Relaxed structures from a DFT study of Al on Hf's site in a stack of monoclinic HfO2(001) between TiN(111) electrodes

They can include metastable forms and reference structures, such as a clean host or a free molecule. Learned potentials proposed many of the starting structures, and made any amorphous part.

A periodic cell (AlHf71N60O144Ti80, net moment 0.4 μB), relaxed in r2SCAN:
356
Lattice="15.3412 0 0 0 10.3626 0 -0.6477 1.15 25.4566" pbc="T T T"
Ti 14.13 2.779 0.003
Ti 6.442 5.379 0.004
Ti 4.871 7.968 0.023
Ti 9.423 0.094 0.137
Ti 0.308 0.223 0.084
Ti 6.462 0.175 0.082
Ti 1.764 2.723 0.119
Ti 4.895 2.708 0.071
Ti 7.969 2.791 0.095
Ti 9.43 5.34 0.113
Ti 0.266 5.408 0.103
Ti 1.765 7.941 0.128
Ti 7.916 7.957 0.069
N 1.875 1.005 1.149
N 11.051 1.024 1.131
N 14.101 1.057 1.139
N 3.363 3.601 1.148
N 6.417 3.64 1.144
N 12.571 3.654 1.12
N 1.856 6.186 1.125
N 4.871 6.197 1.135
N 11.043 6.205 1.102
N 14.061 6.243 1.14
N 12.551 8.833 1.104
N 4.873 1.011 1.163
N 7.951 1.042 1.228
N 0.286 3.624 1.164
N 9.51 3.604 1.17
N 7.945 6.215 1.178
N 0.254 8.812 1.153
N 3.347 8.779 1.173
N 6.423 8.781 1.179
N 9.494 8.754 1.182
Ti 3.356 1.848 2.348
Ti 12.58 1.886 2.286
Ti 1.851 4.491 2.346
Ti 4.886 4.469 2.317
Ti 11.055 4.486 2.309
Ti 14.076 4.485 2.314
Ti 3.355 7.033 2.326
Ti 9.49 7.087 2.347
Ti 12.559 7.059 2.27
Ti 1.835 9.662 2.344
Ti 11.044 9.667 2.34
Ti 14.076 9.666 2.306
Ti 0.3 1.887 2.392
Ti 6.441 1.906 2.385
Ti 9.475 1.917 2.374
Ti 7.938 4.489 2.373
Ti 6.429 7.049 2.367
Ti 0.278 7.082 2.373
Ti 4.888 9.656 2.35
Ti 7.959 9.65 2.39
N 6.417 0.162 3.598
N 9.508 0.17 3.606
N 12.558 0.18 3.563
N 1.83 2.736 3.61
N 4.889 2.751 3.6
N 7.96 2.769 3.62
N 11.042 2.767 3.577
N 14.089 2.762 3.569
N 0.291 5.334 3.588
N 3.358 5.333 3.596
N 6.418 5.341 3.597
N 9.505 5.345 3.595
N 12.561 5.363 3.556
N 1.824 7.913 3.603
N 4.889 7.919 3.594
N 7.961 7.93 3.608
N 11.037 7.945 3.577
N 14.079 7.947 3.564
N 0.29 10.514 3.592
N 3.353 10.512 3.603
Ti 7.947 1.029 4.825
Ti 14.097 1.038 4.809
Ti 11.039 1.058 4.846
Ti 0.296 3.627 4.814
Ti 3.354 3.594 4.83
Ti 12.557 3.613 4.822
Ti 4.884 6.175 4.834
Ti 7.949 6.229 4.835
Ti 11.038 6.242 4.828
Ti 14.106 6.221 4.803
Ti 0.297 8.809 4.81
Ti 3.342 8.77 4.828
Ti 6.433 8.801 4.837
Ti 12.563 8.799 4.822
Ti 1.821 1.001 4.863
Ti 4.895 1.017 4.85
Ti 6.433 3.622 4.855
Ti 9.496 3.625 4.854
Ti 1.811 6.179 4.855
Ti 9.492 8.809 4.86
N 0.293 1.855 6.034
N 3.36 1.856 6.045
N 6.44 1.888 6.049
N 9.505 1.896 6.02
N 12.522 1.935 6.041
N 1.838 4.435 6.04
N 11.048 4.497 6.011
N 14.104 4.477 6.001
N 0.289 7.031 6.029
N 3.363 7.032 6.04
N 6.423 7.045 6.026
N 9.523 7.082 6.011
N 12.53 7.118 6.033
N 1.83 9.615 6.036
N 4.873 9.675 6.012
N 7.945 9.671 6.045
N 11.036 9.681 6.025
N 14.103 9.657 6.003
N 4.913 4.505 6.052
N 7.959 4.488 6.051
Ti 14.103 2.713 7.089
Ti 4.896 2.767 7.088
Ti 9.509 5.399 7.097
Ti 12.634 5.37 7.068
Ti 1.813 7.888 7.149
Ti 14.108 7.896 7.093
Ti 4.934 7.953 7.083
Ti 6.43 10.499 7.13
Ti 9.482 10.56 7.126
Ti 12.632 10.551 7.078
Ti 1.823 2.712 7.157
Ti 7.961 2.73 7.192
Ti 0.284 5.25 7.154
Ti 3.388 5.294 7.202
Ti 6.517 5.304 7.227
Ti 7.963 7.908 7.156
Ti 0.274 10.432 7.158
Ti 3.358 10.467 7.201
Ti 11.007 2.85 7.268
Ti 11.031 8.029 7.272
O 13.986 1.073 8.419
O 3.408 3.428 8.426
O 8.016 6.159 8.424
O 13.967 6.246 8.426
O 3.376 8.597 8.404
O 6.309 8.728 8.449
O 7.952 0.901 8.564
O 0.441 3.516 8.565
O 6.677 3.739 8.602
O 0.437 8.698 8.562
O 11.204 2.869 9.279
O 11.176 8.037 9.289
Hf 4.18 1.733 9.66
Hf 9.504 1.904 9.695
Hf 4.256 6.917 9.666
Hf 9.461 7.022 9.653
Hf 2.138 4.506 9.809
Hf 2.138 9.665 9.812
Hf 14.989 2.066 9.888
Hf 12.21 4.479 9.87
Hf 14.987 7.249 9.877
Hf 12.189 9.633 9.875
Hf 7.269 9.712 9.95
O 5.571 0.479 10.337
Al 7.077 4.502 10.252
O 5.592 5.61 10.323
O 10.598 5.551 10.397
O 10.604 10.74 10.415
O 0.547 5.572 10.461
O 0.546 10.747 10.461
O 8.591 3.386 10.827
O 13.737 3.4 10.837
O 13.744 8.576 10.834
O 8.703 8.484 10.932
O 3.488 3.285 10.996
O 3.516 8.467 10.983
O 3.122 0.68 11.205
O 8.266 0.764 11.248
O 13.472 0.831 11.193
O 3.135 5.881 11.186
O 8.14 5.871 11.153
O 13.464 6.001 11.193
O 0.946 3.188 11.401
O 0.959 8.371 11.397
O 6.253 3.554 11.627
O 6.276 8.712 11.587
O 11.391 3.608 11.815
O 11.443 8.822 11.85
Hf 14.885 4.764 12.134
Hf 4.694 9.935 12.142
Hf 14.876 9.946 12.133
Hf 4.665 4.761 12.154
Hf 9.752 4.781 12.156
Hf 9.804 9.972 12.22
Hf 7.511 2.22 12.549
Hf 7.518 7.372 12.545
Hf 2.393 2.184 12.56
Hf 12.631 2.217 12.55
Hf 2.397 7.374 12.554
Hf 12.629 7.38 12.558
O 5.897 6.176 12.947
O 10.979 6.228 12.929
O 0.843 0.879 13.003
O 5.917 0.986 12.951
O 11.009 1.05 12.957
O 0.847 6.064 13.002
O 3.985 3.299 13.54
O 9.091 3.28 13.518
O 14.223 3.263 13.49
O 14.222 8.441 13.496
O 3.987 8.482 13.533
O 9.095 8.459 13.556
O 8.654 0.645 13.823
O 3.544 0.664 13.792
O 3.535 5.848 13.795
O 8.632 5.827 13.785
O 13.779 5.795 13.808
O 13.777 10.974 13.807
O 1.569 3.02 14.282
O 1.572 8.202 14.28
O 6.713 8.164 14.337
O 6.715 2.979 14.352
O 11.914 2.876 14.472
O 11.914 8.039 14.48
Hf -0.033 1.733 14.762
Hf 5.094 1.757 14.773
Hf 10.213 1.75 14.792
Hf -0.031 6.921 14.764
Hf 5.094 6.945 14.772
Hf 10.207 6.928 14.781
Hf 13.101 4.342 15.209
Hf 2.858 4.361 15.186
Hf 7.977 4.354 15.19
Hf 2.859 9.545 15.184
Hf 7.982 9.529 15.198
Hf 13.102 9.518 15.209
O 11.405 5.455 15.518
O 11.407 10.631 15.517
O 6.339 5.55 15.567
O 1.242 5.576 15.585
O 1.239 10.747 15.582
O 6.339 10.722 15.567
O 4.426 3.248 16.146
O 14.674 3.239 16.143
O 4.425 8.429 16.146
O 9.549 3.252 16.154
O 9.558 8.425 16.175
O 14.679 8.421 16.155
O 3.979 5.891 16.429
O 9.077 5.9 16.413
O 14.205 5.905 16.431
O 3.977 11.073 16.413
O 9.084 11.079 16.413
O 14.207 11.079 16.425
O 2.072 3.611 16.994
O 7.175 3.593 16.994
O 2.077 8.789 17.005
O 7.184 8.769 17.011
O 12.371 3.698 17.116
O 12.374 8.877 17.116
Hf 0.435 4.811 17.406
Hf 5.543 4.789 17.401
Hf 10.657 4.799 17.398
Hf 0.432 9.983 17.411
Hf 5.538 9.964 17.395
Hf 10.649 9.965 17.395
Hf 3.306 2.203 17.812
Hf 8.428 2.201 17.809
Hf 13.568 2.204 17.83
Hf 3.305 7.379 17.826
Hf 8.438 7.382 17.833
Hf 13.56 7.389 17.849
O 11.841 1.109 18.094
O 11.835 6.308 18.109
O 1.655 1.039 18.175
O 6.799 0.978 18.218
O 1.665 6.207 18.2
O 6.8 6.169 18.226
O -0.216 3.328 18.772
O 4.872 3.313 18.767
O 9.987 3.302 18.764
O -0.216 8.508 18.804
O 4.873 8.491 18.771
O 9.992 8.495 18.799
O 9.528 5.836 19.029
O 4.425 11.036 19.029
O 9.509 11.005 19.003
O 4.432 5.857 19.067
O 14.658 5.855 19.056
O 14.653 11.023 19.056
O 2.524 2.945 19.64
O 7.61 2.972 19.603
O 7.624 8.142 19.649
O 12.852 2.819 19.747
O 2.521 8.116 19.66
O 12.833 8.023 19.774
Hf 11.13 1.716 19.982
Hf 5.997 1.757 20.019
Hf 6.015 6.929 20.043
Hf 11.115 6.922 20.022
Hf 0.868 1.777 20.053
Hf 0.86 6.961 20.074
Hf 8.889 4.346 20.431
Hf 3.712 4.378 20.434
Hf 14.005 4.37 20.442
Hf 3.718 9.563 20.416
Hf 8.861 9.58 20.445
Hf 14.009 9.553 20.479
O 12.299 5.455 20.669
O 12.298 10.606 20.697
O 2.092 5.562 20.824
O 2.096 10.732 20.786
O 7.278 5.582 20.947
O 7.234 10.763 20.964
O 10.537 3.29 21.311
O 0.196 3.227 21.415
O 5.286 3.231 21.377
O 5.307 8.423 21.375
O 10.443 8.456 21.402
O 0.185 8.398 21.481
O 4.859 11.06 21.638
O 9.936 11.066 21.55
O 4.906 5.838 21.717
O -0.28 5.858 21.71
O 9.94 5.879 21.653
O -0.277 11.044 21.691
O 8.091 3.464 22.166
O 2.921 3.66 22.242
O 7.985 8.71 22.293
O 2.98 8.875 22.27
O 13.259 3.838 22.366
O 13.266 9.06 22.486
Hf 6.43 4.599 22.622
Hf 1.264 4.758 22.726
Hf 11.52 4.78 22.674
Hf 6.31 9.865 22.661
Hf 11.447 9.932 22.691
Hf 1.312 9.953 22.744
Hf 14.057 2.051 22.865
Hf 4.031 2.152 22.949
Hf 9.671 2.303 22.937
Hf 4.1 7.327 22.936
Hf 14.087 7.265 22.917
Hf 9.386 7.454 22.937
O 12.131 1.464 23.104
O 12.188 6.609 23.173
O 2.267 1.256 23.338
O 2.479 6.273 23.331
O 5.673 3.129 24.073
O 5.724 8.312 24.093
O -0.097 3.085 24.191
O 7.363 5.637 24.151
O 4.539 10.807 24.241
O 7.264 10.793 24.234
O 10.135 10.943 24.236
O 8.732 2.97 24.545
Ti 11.951 1.311 25.247
Ti 2.672 6.42 25.348
Ti 11.943 6.505 25.271
Ti 2.702 1.2 25.366
Ti 10.403 3.904 25.419
Ti 10.359 9.114 25.409
Ti 13.457 9.137 25.415

A periodic cell (AlHf71N60O144Ti80, net moment 0.4 μB), relaxed in r2SCAN:
356
Lattice="15.3412 0 0 0 10.3626 0 -0.6477 1.15 25.4566" pbc="T T T"
Ti 6.43 5.372 0.003
Ti 4.857 7.961 0.014
Ti 9.412 0.088 0.14
Ti 0.292 0.216 0.078
Ti 6.45 0.168 0.081
Ti 1.748 2.718 0.11
Ti 4.883 2.704 0.065
Ti 7.957 2.782 0.097
Ti 9.42 5.335 0.116
Ti 0.25 5.401 0.098
Ti 1.75 7.934 0.117
Ti 7.904 7.947 0.068
N 1.86 0.997 1.137
N 11.036 1.017 1.133
N 14.083 1.05 1.132
N 3.348 3.594 1.139
N 6.405 3.632 1.142
N 12.555 3.649 1.121
N 1.84 6.178 1.115
N 4.86 6.191 1.13
N 11.029 6.199 1.105
N 14.044 6.237 1.134
N 0.237 8.803 1.143
N 12.536 8.825 1.102
N 4.861 1.004 1.155
N 7.938 1.035 1.228
N 0.268 3.617 1.156
N 9.495 3.597 1.173
N 7.931 6.208 1.18
N 9.479 8.746 1.183
N 3.333 8.769 1.164
N 6.411 8.77 1.175
Ti 3.341 1.838 2.332
Ti 12.565 1.88 2.286
Ti 1.834 4.483 2.337
Ti 4.873 4.458 2.311
Ti 11.037 4.479 2.314
Ti 14.059 4.479 2.308
Ti 3.339 7.022 2.316
Ti 12.544 7.051 2.268
Ti 1.82 9.65 2.332
Ti 4.874 9.646 2.34
Ti 11.028 9.66 2.341
Ti 14.059 9.658 2.298
Ti 0.282 1.879 2.38
Ti 6.426 1.899 2.38
Ti 9.457 1.909 2.38
Ti 7.921 4.482 2.371
Ti 6.416 7.042 2.369
Ti 0.262 7.073 2.362
Ti 9.472 7.081 2.351
Ti 7.944 9.643 2.387
N 9.492 0.163 3.606
N 12.541 0.172 3.557
N 1.805 2.726 3.594
N 4.869 2.742 3.587
N 7.941 2.763 3.621
N 11.026 2.762 3.578
N 14.07 2.754 3.563
N 0.273 5.326 3.58
N 3.339 5.328 3.585
N 6.402 5.332 3.596
N 9.492 5.338 3.596
N 12.547 5.356 3.556
N 1.806 7.902 3.592
N 4.872 7.909 3.584
N 7.946 7.922 3.607
N 11.024 7.936 3.577
N 14.062 7.936 3.557
N 0.268 10.501 3.579
N 3.331 10.498 3.582
N 6.404 10.512 3.593
Ti 1.797 0.989 4.846
Ti 4.867 0.994 4.818
Ti 7.923 1.012 4.827
Ti 14.08 1.024 4.795
Ti 11.024 1.055 4.844
Ti 0.267 3.617 4.804
Ti 3.316 3.591 4.793
Ti 12.541 3.609 4.823
Ti 1.792 6.173 4.847
Ti 4.862 6.155 4.832
Ti 7.942 6.204 4.831
Ti 11.029 6.236 4.833
Ti 14.092 6.208 4.801
Ti 0.275 8.795 4.797
Ti 3.331 8.758 4.811
Ti 6.417 8.788 4.835
Ti 12.549 8.791 4.82
Ti 6.413 3.615 4.858
Ti 9.48 3.625 4.859
Ti 9.483 8.802 4.855
N 0.266 1.842 6.019
N 3.312 1.828 5.994
N 6.421 1.883 6.045
N 9.48 1.887 6.006
N 12.51 1.929 6.034
N 1.816 4.425 6.029
N 4.893 4.485 6.048
N 11.035 4.487 6.024
N 14.088 4.468 6
N 0.273 7.022 6.02
N 3.346 7.019 6.03
N 6.405 7.028 6.025
N 9.513 7.08 6.014
N 12.518 7.112 6.037
N 1.805 9.601 6.02
N 14.088 9.649 5.992
N 4.849 9.665 5.993
N 11.022 9.675 6.015
N 7.938 4.48 6.065
N 7.94 9.671 6.054
Ti 4.796 2.718 7.023
Ti 1.808 2.693 7.138
Ti 14.087 2.706 7.088
Ti 0.272 5.239 7.15
Ti 9.496 5.413 7.095
Ti 12.622 5.364 7.074
Ti 1.8 7.879 7.138
Ti 7.951 7.921 7.145
Ti 14.104 7.89 7.086
Ti 4.899 7.953 7.074
Ti 6.381 10.494 7.122
Ti 12.615 10.544 7.066
Ti 9.484 10.56 7.139
Ti 7.952 2.741 7.189
Ti 3.384 5.28 7.198
Ti 6.517 5.386 7.216
Ti 0.246 10.423 7.151
Ti 3.328 10.443 7.182
Ti 10.997 2.823 7.274
Ti 11.029 8.042 7.289
O 13.976 1.06 8.418
O 3.345 3.406 8.403
O 8.006 6.213 8.405
O 13.981 6.248 8.417
O 3.357 8.577 8.394
O 6.293 8.71 8.443
O 0.423 3.51 8.547
O 7.96 0.78 8.553
O 0.421 8.677 8.553
O 7.673 3.532 8.993
O 11.026 2.958 9.304
O 11.163 8.076 9.311
Hf 4.182 1.709 9.609
Hf 9.291 2.009 9.713
Hf 4.339 6.876 9.661
Hf 9.479 7.012 9.662
Hf 2.153 4.498 9.814
Hf 2.149 9.637 9.817
Hf 14.994 2.067 9.876
Hf 12.182 4.462 9.888
Hf 14.967 7.25 9.89
Hf 12.148 9.708 9.884
Hf 7.255 9.68 9.963
O 5.675 5.503 10.24
O 5.543 10.788 10.317
Al 7.226 4.488 10.422
O 0.551 10.742 10.444
O 10.523 10.815 10.376
O 0.571 5.587 10.458
O 10.605 5.557 10.451
O 13.753 3.413 10.815
O 13.733 8.61 10.819
O 8.714 8.479 10.941
O 3.526 3.263 10.98
O 3.541 8.436 10.968
O 3.118 0.654 11.209
O 13.47 0.852 11.191
O 8.759 3.321 11.219
O 3.195 5.858 11.166
O 8.199 5.866 11.204
O 13.488 6.04 11.193
O 8.193 0.765 11.255
O 0.971 3.192 11.381
O 0.97 8.37 11.393
O 6.285 8.695 11.609
O 6.324 3.552 11.708
O 11.507 3.704 11.921
O 11.455 8.897 11.859
Hf 14.891 4.776 12.126
Hf 4.709 9.943 12.14
Hf 14.888 9.956 12.118
Hf 4.703 4.723 12.153
Hf 9.801 10.022 12.203
Hf 9.825 4.795 12.271
Hf 2.415 2.173 12.545
Hf 2.428 7.36 12.539
Hf 12.66 2.22 12.582
Hf 7.552 7.384 12.572
Hf 12.647 7.432 12.553
Hf 7.584 2.216 12.674
O 5.913 6.182 12.921
O 0.848 0.892 12.991
O 5.925 0.995 12.96
O 10.998 1.105 12.96
O 0.87 6.058 12.994
O 11.009 6.312 12.955
O 4.008 3.292 13.537
O 14.256 3.277 13.493
O 4.003 8.478 13.527
O 14.251 8.457 13.489
O 9.116 8.501 13.571
O 9.156 3.325 13.709
O 13.792 0.623 13.808
O 3.55 0.662 13.792
O 8.674 0.674 13.843
O 3.555 5.838 13.785
O 13.796 5.808 13.804
O 8.664 5.86 13.83
O 1.597 3.014 14.278
O 1.597 8.194 14.267
O 6.741 2.977 14.424
O 6.737 8.157 14.355
O 11.975 2.848 14.536
O 11.955 8.06 14.5
Hf -0.008 1.745 14.762
Hf 5.105 1.754 14.78
Hf 10.247 1.773 14.842
Hf -0.01 6.927 14.756
Hf 5.109 6.942 14.764
Hf 10.244 6.96 14.81
Hf 2.872 4.363 15.183
Hf 13.129 4.361 15.222
Hf 2.874 9.54 15.176
Hf 8.003 9.536 15.214
Hf 13.132 9.537 15.224
Hf 8.018 4.371 15.256
O 11.414 5.449 15.523
O 11.427 10.621 15.53
O 1.254 5.574 15.581
O 6.351 5.552 15.571
O 1.25 10.741 15.574
O 6.353 10.715 15.57
O 14.697 3.247 16.148
O 4.442 8.428 16.141
O 4.437 3.252 16.151
O 9.591 3.251 16.248
O 9.58 8.436 16.197
O 14.702 8.425 16.156
O 3.988 5.894 16.424
O 9.103 5.909 16.444
O 14.222 5.914 16.432
O 3.991 11.074 16.413
O 9.101 11.083 16.429
O 14.229 11.09 16.431
O 2.087 3.615 16.995
O 7.201 3.612 17.038
O 2.093 8.792 17.002
O 7.205 8.774 17.022
O 12.406 8.896 17.142
O 12.412 3.731 17.151
Hf 0.45 4.812 17.406
Hf 5.551 4.793 17.405
Hf 10.681 4.799 17.429
Hf 0.45 9.985 17.41
Hf 5.552 9.964 17.397
Hf 10.672 9.969 17.411
Hf 3.32 2.205 17.811
Hf 8.453 2.204 17.843
Hf 13.585 2.209 17.838
Hf 3.318 7.381 17.822
Hf 8.454 7.386 17.851
Hf 13.58 7.393 17.855
O 11.849 1.131 18.1
O 11.845 6.333 18.115
O 1.666 1.044 18.171
O 6.81 0.981 18.223
O 1.675 6.213 18.197
O 6.809 6.177 18.231
O -0.201 3.331 18.778
O 4.884 3.314 18.771
O 10.012 3.31 18.813
O -0.199 8.512 18.808
O 4.885 8.491 18.771
O 10.008 8.501 18.817
O 9.544 5.84 19.048
O 4.434 11.035 19.028
O 9.526 11.009 19.017
O 4.441 5.857 19.065
O 14.67 5.855 19.057
O 14.666 11.023 19.059
O 2.536 2.943 19.641
O 7.626 2.965 19.628
O 2.533 8.115 19.66
O 7.636 8.142 19.662
O 12.878 2.805 19.772
O 12.857 8.015 19.796
Hf 11.146 1.721 20
Hf 6.006 1.755 20.022
Hf 6.024 6.928 20.046
Hf 11.132 6.927 20.035
Hf 0.878 1.779 20.054
Hf 0.872 6.963 20.073
Hf 3.722 4.377 20.432
Hf 14.017 4.372 20.447
Hf 3.727 9.563 20.413
Hf 8.904 4.349 20.45
Hf 8.872 9.582 20.456
Hf 14.024 9.557 20.483
O 12.303 5.443 20.668
O 12.306 10.595 20.703
O 2.1 5.559 20.819
O 2.103 10.728 20.782
O 7.285 5.583 20.954
O 7.241 10.76 20.97
O 10.552 3.289 21.338
O 0.206 3.227 21.419
O 5.293 3.228 21.38
O 5.314 8.421 21.376
O 10.452 8.456 21.416
O 0.193 8.397 21.485
O 4.865 11.058 21.637
O 9.944 11.065 21.559
O 4.91 5.836 21.715
O -0.272 5.859 21.708
O 9.948 5.877 21.665
O -0.268 11.045 21.691
O 8.1 3.467 22.179
O 2.93 3.661 22.241
O 7.992 8.71 22.302
O 2.988 8.876 22.268
O 13.273 3.846 22.381
O 13.28 9.07 22.513
Hf 6.433 4.595 22.622
Hf 1.27 4.755 22.719
Hf 11.528 4.777 22.684
Hf 1.318 9.949 22.741
Hf 6.312 9.861 22.661
Hf 11.454 9.928 22.7
Hf 14.05 2.045 22.86
Hf 4.034 2.147 22.946
Hf 9.676 2.297 22.949
Hf 4.103 7.324 22.932
Hf 14.087 7.262 22.915
Hf 9.392 7.45 22.944
O 12.12 1.47 23.102
O 12.182 6.617 23.168
O 2.265 1.257 23.331
O 2.477 6.275 23.325
O 5.669 3.123 24.074
O 5.721 8.305 24.092
O -0.11 3.069 24.192
O 7.356 5.631 24.157
O 4.533 10.8 24.236
O 7.257 10.788 24.238
O 10.128 10.935 24.24
O 8.724 2.964 24.55
Ti 11.938 1.307 25.249
Ti 2.66 6.415 25.338
Ti 11.93 6.501 25.271
Ti 2.689 1.192 25.356
Ti 10.391 3.9 25.423
Ti 10.347 9.109 25.411
Ti 13.441 9.131 25.403
Ti 13.464 3.923 25.452
